Relaxed structures from a DFT study of the reaction SiH2Cl* → SiHCl* + H* (decomposition of an adsorbed fragment; the group's H moves to a surface Si atom that is three or more bonds from its site, and its Si atom bonds to a surface C atom that is two bonds from its site) at the two atoms of one dimer (Si-SiH2Cl and Si-Cl) on otherwise clean Si(001)-2×1, with one C atom in the nearest like top site that isn't bonded to the site

They can include metastable forms and reference structures, such as a clean host or a free molecule. Learned potentials proposed many of the starting structures, and made any amorphous part.

A slab (CCl2H34Si112), relaxed in r2SCAN+rVV10 with the first 64 atoms held:
149
Lattice="15.3748 0 0 0 15.3748 0 0 0 25" pbc="T T F"
H 1.922 0.789 6
H 5.766 0.789 6
H 9.609 0.789 6
H 13.453 0.789 6
H 1.922 3.055 6
H 5.766 3.055 6
H 9.609 3.055 6
H 13.453 3.055 6
H 1.922 4.633 6
H 5.766 4.633 6
H 9.609 4.633 6
H 13.453 4.633 6
H 1.922 6.899 6
H 5.766 6.899 6
H 9.609 6.899 6
H 13.453 6.899 6
H 1.922 8.476 6
H 5.766 8.476 6
H 9.609 8.476 6
H 13.453 8.476 6
H 1.922 10.742 6
H 5.766 10.742 6
H 9.609 10.742 6
H 13.453 10.742 6
H 1.922 12.32 6
H 5.766 12.32 6
H 9.609 12.32 6
H 13.453 12.32 6
H 1.922 14.586 6
H 5.766 14.586 6
H 9.609 14.586 6
H 13.453 14.586 6
Si 1.922 1.922 6.968
Si 5.766 1.922 6.968
Si 9.609 1.922 6.968
Si 13.453 1.922 6.968
Si 1.922 5.766 6.968
Si 5.766 5.766 6.968
Si 9.609 5.766 6.968
Si 13.453 5.766 6.968
Si 1.922 9.609 6.968
Si 5.766 9.609 6.968
Si 9.609 9.609 6.968
Si 13.453 9.609 6.968
Si 1.922 13.453 6.968
Si 5.766 13.453 6.968
Si 9.609 13.453 6.968
Si 13.453 13.453 6.968
Si 0 1.922 8.327
Si 3.844 1.922 8.327
Si 7.687 1.922 8.327
Si 11.531 1.922 8.327
Si 0 5.766 8.327
Si 3.844 5.766 8.327
Si 7.687 5.766 8.327
Si 11.531 5.766 8.327
Si 0 9.609 8.327
Si 3.844 9.609 8.327
Si 7.687 9.609 8.327
Si 11.531 9.609 8.327
Si 0 13.453 8.327
Si 3.844 13.453 8.327
Si 7.687 13.453 8.327
Si 11.531 13.453 8.327
Si 3.885 0.003 9.71
Si 15.311 0.001 9.684
Si 3.896 3.846 9.678
Si 7.658 3.848 9.682
Si 15.351 3.845 9.691
Si 11.568 3.853 9.687
Si 3.877 7.674 9.69
Si 7.633 7.686 9.677
Si 11.589 7.678 9.656
Si 15.332 7.682 9.679
Si 3.896 11.539 9.674
Si 7.661 11.535 9.677
Si 11.592 11.541 9.677
Si 15.358 11.535 9.686
Si 7.628 15.368 9.698
Si 11.529 15.364 9.701
Si 1.895 0.006 10.939
Si 1.947 3.847 10.947
Si 1.907 7.688 10.943
Si 9.625 7.698 10.873
Si 1.949 11.536 10.943
Si 9.631 11.56 10.922
Si 9.612 3.878 10.952
Si 9.567 15.307 10.988
Si 13.415 -0.001 11.143
Si 5.774 3.848 11.135
Si 13.458 3.848 11.141
Si 13.448 7.676 11.129
Si 5.776 11.55 11.124
Si 13.476 11.536 11.138
Si 5.771 0.012 11.203
Si 5.757 7.648 11.155
Si 9.683 9.609 12.136
Si 9.557 1.907 12.212
Si 9.564 5.839 12.249
Si 1.918 1.923 12.273
Si 1.921 5.77 12.276
Si 1.938 9.612 12.267
Si 1.907 13.461 12.266
Si 9.533 13.398 12.363
Si 13.449 1.931 12.55
Si 5.742 9.608 12.477
Si 13.489 9.6 12.52
Si 5.797 1.974 12.596
Si 5.796 5.725 12.603
Si 13.45 5.76 12.56
Si 5.771 13.437 12.597
Si 13.439 13.455 12.559
Si 7.846 9.545 13.515
Si 11.378 1.914 13.748
Si 11.439 9.61 13.696
Si 0.101 1.816 13.81
Si 3.738 2.041 13.812
Si 7.871 2.149 13.819
Si 3.739 5.651 13.813
Si 11.38 5.827 13.772
Si 0.106 5.881 13.814
Si 0.121 9.495 13.794
Si 3.755 9.718 13.801
Si 3.719 13.35 13.802
Si 11.404 13.371 13.824
Si 0.094 13.571 13.806
Si 7.858 5.57 13.872
Si 7.758 13.442 13.954
C 8.501 3.861 14.367
Si 10.293 3.869 14.426
Si 2.852 0.009 14.542
Si 0.979 3.848 14.545
Si 2.87 7.689 14.539
Si 0.978 11.535 14.52
Si 10.422 15.339 14.574
Si 10.752 7.756 14.942
Si 8.363 7.76 14.991
Si 8.368 11.29 15.022
Si 10.767 11.432 15.002
Si 8.234 0.12 15.135
Si 3.192 11.532 15.246
Si 0.623 0.004 15.271
Si 3.196 3.845 15.272
Si 0.641 7.695 15.271
H 11.343 11.395 16.377
Si 7.833 9.505 16.585
Cl 11.555 7.79 16.865
Cl 5.782 9.46 16.919
H 8.451 9.502 17.94
